Relaxed structures: F-43m AlP(100) on P-43m Cu3NbS4(100)

4 cells of AlP(100) on 2 of Cu3NbS4(100), with [01-1] along [011]; the film is strained by −0.3% and −0.3% in the plane and +0.3% along its normal. The learned potential PET-MAD placed the film on the substrate, for up to three pairs of terminations. DFT then relaxed up to 6 Å on each side of the interface, with the rest of the substrate held and the rest of the film rigid, and the same atoms of each slab alone.

The interface (28 Al, 24 Cu, 8 Nb, 28 P and 32 S atoms), relaxed in r2SCAN+rVV10:
120
Lattice="5.4478 5.4478 0 -5.4478 5.4478 0 0 0 53.76" pbc="T T F"
Cu 2.723 2.729 7.376
S 1.376 1.378 8.537
S -1.334 4.114 8.54
S 1.337 6.786 8.538
S -1.372 9.522 8.535
Nb -2.721 2.725 9.72
Nb 2.727 2.726 9.905
Cu 0 2.785 9.868
Cu -2.665 5.447 9.867
Cu 2.659 5.452 9.868
Cu 0.005 8.108 9.87
S 4.041 6.854 11.12
S 1.407 9.488 11.121
S 1.392 4.055 11.225
S -1.394 6.839 11.226
Cu -2.723 2.725 12.517
Cu 2.723 2.725 12.59
S 1.389 1.389 13.942
S -1.389 4.059 13.942
S 4.058 4.059 13.942
S 1.389 6.837 13.942
Nb -2.724 2.724 15.277
Cu 0 2.724 15.277
Nb 2.724 2.724 15.277
Cu -2.724 5.448 15.277
Cu 2.724 5.448 15.277
Cu 0 8.172 15.277
S -1.389 1.389 16.612
S -4.059 4.059 16.612
S 1.389 4.059 16.612
S -1.389 6.837 16.612
Cu -2.724 2.724 18.001
Cu 2.724 2.724 18.001
S 1.389 1.389 19.39
S -1.389 4.059 19.39
S 4.058 4.059 19.39
S 1.389 6.837 19.39
Nb -2.724 2.724 20.725
Cu 0 2.724 20.725
Nb 2.724 2.724 20.725
Cu -2.724 5.448 20.725
Cu 2.724 5.448 20.725
Cu 0 8.172 20.725
S -1.389 1.389 22.059
S -4.059 4.059 22.059
S 1.389 4.059 22.059
S -1.389 6.837 22.059
Cu -2.723 2.725 23.386
Cu 2.725 2.725 23.529
S -1.394 4.054 24.691
S 1.397 6.846 24.692
S 1.446 1.446 24.913
S 4.005 4.005 24.912
Cu -0.007 2.785 26.03
Cu -2.662 5.441 26.03
Cu 2.667 5.459 26.03
Cu 0.011 8.115 26.03
Nb -2.722 2.726 26.056
Nb 2.726 2.726 26.425
S -1.364 1.369 27.344
S -4.079 4.084 27.344
S 1.189 4.263 27.275
S -1.185 6.637 27.275
Cu -2.72 2.726 28.778
Al 0.003 5.451 28.962
Al 0.002 0.004 29.167
P 1.536 1.537 29.752
P 3.917 3.919 29.753
P -1.408 4.04 30
P 1.414 6.862 30
Al 0.07 2.691 31.263
Al 2.764 5.385 31.263
Al -2.758 5.519 31.262
Al -0.063 8.213 31.262
P -1.341 1.348 32.627
P -4.1 4.107 32.625
P 1.381 4.074 32.663
P -1.374 6.829 32.662
Al 0.004 0.004 34.025
Al -2.721 2.728 33.995
Al 2.728 2.728 34.041
Al 0.003 5.452 34.014
P 1.365 1.366 35.397
P -1.358 4.09 35.397
P 4.089 4.09 35.397
P 1.365 6.814 35.397
Al 0.004 2.728 36.767
Al -2.72 5.452 36.767
Al 2.727 5.452 36.767
Al 0.004 8.176 36.767
P -1.358 1.366 38.137
P -4.082 4.09 38.137
P 1.365 4.09 38.137
P -1.358 6.814 38.137
Al 0.004 0.004 39.507
Al -2.72 2.728 39.507
Al 2.727 2.728 39.507
Al 0.004 5.452 39.507
P 1.365 1.366 40.877
P -1.358 4.09 40.877
P 4.089 4.09 40.877
P 1.365 6.814 40.877
Al -2.719 5.454 42.232
Al 2.728 5.454 42.232
Al 0.008 2.732 42.258
Al 0.008 8.18 42.258
P -4.071 4.107 43.615
P 1.377 4.107 43.615
P -1.372 6.806 43.609
P 4.076 6.806 43.609
Al 0.001 0.012 45.009
Al -2.718 2.732 45.006
Al 2.73 2.732 45.006
Al 0.001 5.459 45.009
P 1.184 1.557 46.42
P -1.184 3.919 46.424
Al -2.733 5.455 46.393
Al 2.715 5.455 46.393
P 1.184 7.005 46.42
P -1.184 9.367 46.424

The strained slab of F-43m AlP(100) alone (28 Al and 28 P atoms), relaxed in r2SCAN+rVV10:
56
Lattice="5.4478 5.4478 0 -5.4478 5.4478 0 0 0 30.24" pbc="T T F"
P -1.546 3.898 6.802
Al -5.442 5.45 6.771
Al 0.006 5.45 6.77
P -3.889 7.002 6.802
P 1.559 7.002 6.801
P -1.546 9.345 6.803
Al 0.007 2.728 8.235
Al -2.716 5.451 8.235
Al 2.731 5.452 8.235
Al 0.008 8.175 8.235
P -1.347 1.358 9.633
P -4.086 4.097 9.633
P 1.362 4.097 9.633
P -1.347 6.806 9.633
Al -2.718 2.727 10.999
Al -5.442 5.451 11.013
Al 0.006 5.45 11.013
Al -2.718 8.174 10.999
P -1.356 4.088 12.379
P -4.08 6.812 12.379
P 1.368 6.812 12.379
P -1.356 9.536 12.379
Al 0.006 2.726 13.749
Al -2.718 5.45 13.749
Al 2.73 5.45 13.749
Al 0.006 8.174 13.749
P -1.356 1.364 15.119
P -4.08 4.088 15.119
P 1.368 4.088 15.119
P -1.356 6.812 15.119
Al -2.718 2.726 16.489
Al -5.441 5.45 16.489
Al 0.006 5.45 16.489
Al -2.718 8.174 16.489
P -1.356 4.088 17.86
P -4.08 6.812 17.86
P 1.368 6.812 17.86
P -1.356 9.536 17.86
Al 0.011 2.731 19.24
Al -2.717 5.452 19.214
Al 2.731 5.452 19.214
Al 0.011 8.178 19.24
P -4.068 4.105 20.598
P 1.379 4.105 20.598
P -1.369 6.805 20.591
P 4.079 6.805 20.591
Al 0.004 0.01 21.991
Al -2.715 2.731 21.988
Al 0.003 5.458 21.991
Al -2.715 8.178 21.988
P 1.186 1.556 23.402
P -1.181 3.918 23.406
Al -2.73 5.454 23.375
Al 2.718 5.454 23.375
P 1.186 7.003 23.402
P -1.181 9.365 23.406

The interface (28 Al, 24 Cu, 8 Nb, 28 P and 32 S atoms), relaxed in r2SCAN+rVV10:
120
Lattice="5.4478 5.4478 0 -5.4478 5.4478 0 0 0 56" pbc="T T F"
Cu 2.723 2.729 6.838
S 1.376 1.378 7.999
S -1.334 4.114 8.002
S 1.337 6.786 8
S -1.372 9.522 7.997
Nb -2.721 2.725 9.182
Cu 0 2.785 9.33
Cu -2.665 5.447 9.328
Cu 2.659 5.452 9.33
Cu 0.005 8.108 9.332
Nb 2.727 2.726 9.367
S 4.041 6.854 10.582
S 1.407 9.488 10.583
S 1.392 4.055 10.687
S -1.394 6.839 10.688
Cu -2.723 2.725 11.979
Cu 2.723 2.725 12.052
S 1.389 1.389 13.404
S -1.389 4.059 13.404
S 4.058 4.059 13.404
S 1.389 6.837 13.404
Nb -2.724 2.724 14.739
Cu 0 2.724 14.739
Nb 2.724 2.724 14.739
Cu -2.724 5.448 14.739
Cu 2.724 5.448 14.739
Cu 0 8.172 14.739
S -1.389 1.389 16.073
S -4.059 4.059 16.073
S 1.389 4.059 16.073
S -1.389 6.837 16.073
Cu -2.724 2.724 17.463
Cu 2.724 2.724 17.463
S 1.389 1.389 18.852
S -1.389 4.059 18.852
S 4.058 4.059 18.852
S 1.389 6.837 18.852
Nb -2.724 2.724 20.187
Cu 0 2.724 20.187
Nb 2.724 2.724 20.187
Cu -2.724 5.448 20.187
Cu 2.724 5.448 20.187
Cu 0 8.172 20.187
S -1.389 1.389 21.521
S -4.059 4.059 21.521
S 1.389 4.059 21.521
S -1.389 6.837 21.521
Cu -2.708 2.741 22.879
Cu 2.707 2.71 22.948
S 1.391 6.847 24.215
S 1.385 1.394 24.342
S 4.025 4.034 24.321
S -1.383 4.071 24.254
Nb -2.729 2.728 25.567
Cu -0.011 2.772 25.607
Cu -2.684 5.447 25.602
Cu 2.646 5.443 25.566
Cu -0.015 8.103 25.564
Nb 2.71 2.72 25.732
S 1.322 4.116 26.912
S -1.342 6.778 26.91
S 4.002 6.817 26.933
S 1.36 9.463 26.928
Cu 2.306 7.766 28.18
P 1.322 1.377 29.47
P 1.086 6.592 29.567
Al 0.336 2.402 31.156
Al -3.099 5.842 31.156
Al 2.36 5.778 31.223
Al 0.275 7.869 31.222
P -1.391 1.403 32.448
P -4.099 4.115 32.449
P 1.319 4.091 32.492
P -1.409 6.825 32.492
Al 5.397 5.453 33.839
Al -2.752 2.752 33.858
Al 2.696 2.751 33.879
Al -0.055 5.449 33.871
P 1.316 1.372 35.227
P -1.406 4.098 35.248
P 4.053 4.109 35.241
P 1.323 6.827 35.228
Al -0.039 2.74 36.613
Al -2.763 5.464 36.613
Al 2.685 5.464 36.613
Al -0.039 8.188 36.613
P 1.323 4.102 37.983
P -1.401 6.826 37.983
P 4.046 6.826 37.983
P 1.323 9.55 37.983
Al 2.684 2.74 39.353
Al -0.039 5.464 39.353
Al 5.408 5.464 39.353
Al 2.684 8.188 39.353
P 1.323 1.379 40.724
P -1.401 4.102 40.724
P 4.046 4.102 40.724
P 1.323 6.826 40.724
Al -0.039 2.74 42.094
Al -2.763 5.464 42.094
Al 2.685 5.464 42.094
Al -0.039 8.188 42.094
P 1.323 4.101 43.44
P 1.323 9.549 43.44
P -1.404 6.83 43.476
P 4.044 6.83 43.476
Al 2.663 2.766 44.825
Al -0.017 5.446 44.817
Al 5.43 5.446 44.817
Al 2.663 8.213 44.825
P 1.319 1.378 46.203
P -1.401 4.11 46.203
P 4.047 4.11 46.203
P 1.319 6.826 46.203
Al -0.384 2.398 47.479
Al -2.416 5.816 47.484
Al 3.031 5.816 47.484
Al -0.384 7.846 47.479
P -1.428 6.861 49.177
P 4.02 6.861 49.177

The strained slab of F-43m AlP(100) alone (28 Al and 28 P atoms), relaxed in r2SCAN+rVV10:
56
Lattice="5.4478 5.4478 0 -5.4478 5.4478 0 0 0 33.6" pbc="T T F"
P 1.31 1.373 6.957
P 1.311 6.822 6.957
Al 0.305 2.4 8.63
Al -3.11 5.815 8.63
Al 2.337 5.815 8.629
Al 0.304 7.848 8.63
P 1.323 4.106 9.922
P -1.404 6.832 9.922
P 4.044 6.831 9.922
P 1.323 9.554 9.922
Al -2.751 2.758 11.314
Al 2.696 2.757 11.314
Al -0.056 5.453 11.312
Al 5.391 5.453 11.312
P 1.321 1.379 12.677
P -1.402 4.104 12.696
P 4.046 4.104 12.696
P 1.321 6.827 12.677
Al -0.042 2.74 14.059
Al -2.766 5.464 14.059
Al 2.682 5.464 14.059
Al -0.042 8.188 14.059
P 1.32 4.102 15.429
P -1.404 6.826 15.429
P 4.044 6.826 15.429
P 1.32 9.55 15.429
Al 2.682 2.74 16.8
Al -0.042 5.464 16.8
Al 5.406 5.464 16.8
Al 2.682 8.188 16.8
P 1.32 1.378 18.17
P -1.404 4.102 18.17
P 4.044 4.102 18.17
P 1.32 6.826 18.17
Al -0.042 2.74 19.54
Al -2.766 5.464 19.54
Al 2.682 5.464 19.54
Al -0.042 8.188 19.54
P 1.321 4.101 20.886
P -1.407 6.83 20.922
P 4.041 6.83 20.922
P 1.321 9.549 20.886
Al 2.66 2.765 22.271
Al -0.02 5.446 22.264
Al 5.428 5.446 22.264
Al 2.66 8.213 22.271
P 1.316 1.377 23.65
P -1.403 4.109 23.649
P 4.044 4.109 23.649
P 1.316 6.825 23.65
Al -0.387 2.398 24.926
Al -2.419 5.815 24.93
Al 3.029 5.815 24.93
Al -0.387 7.845 24.926
P -1.43 6.861 26.623
P 4.018 6.861 26.623
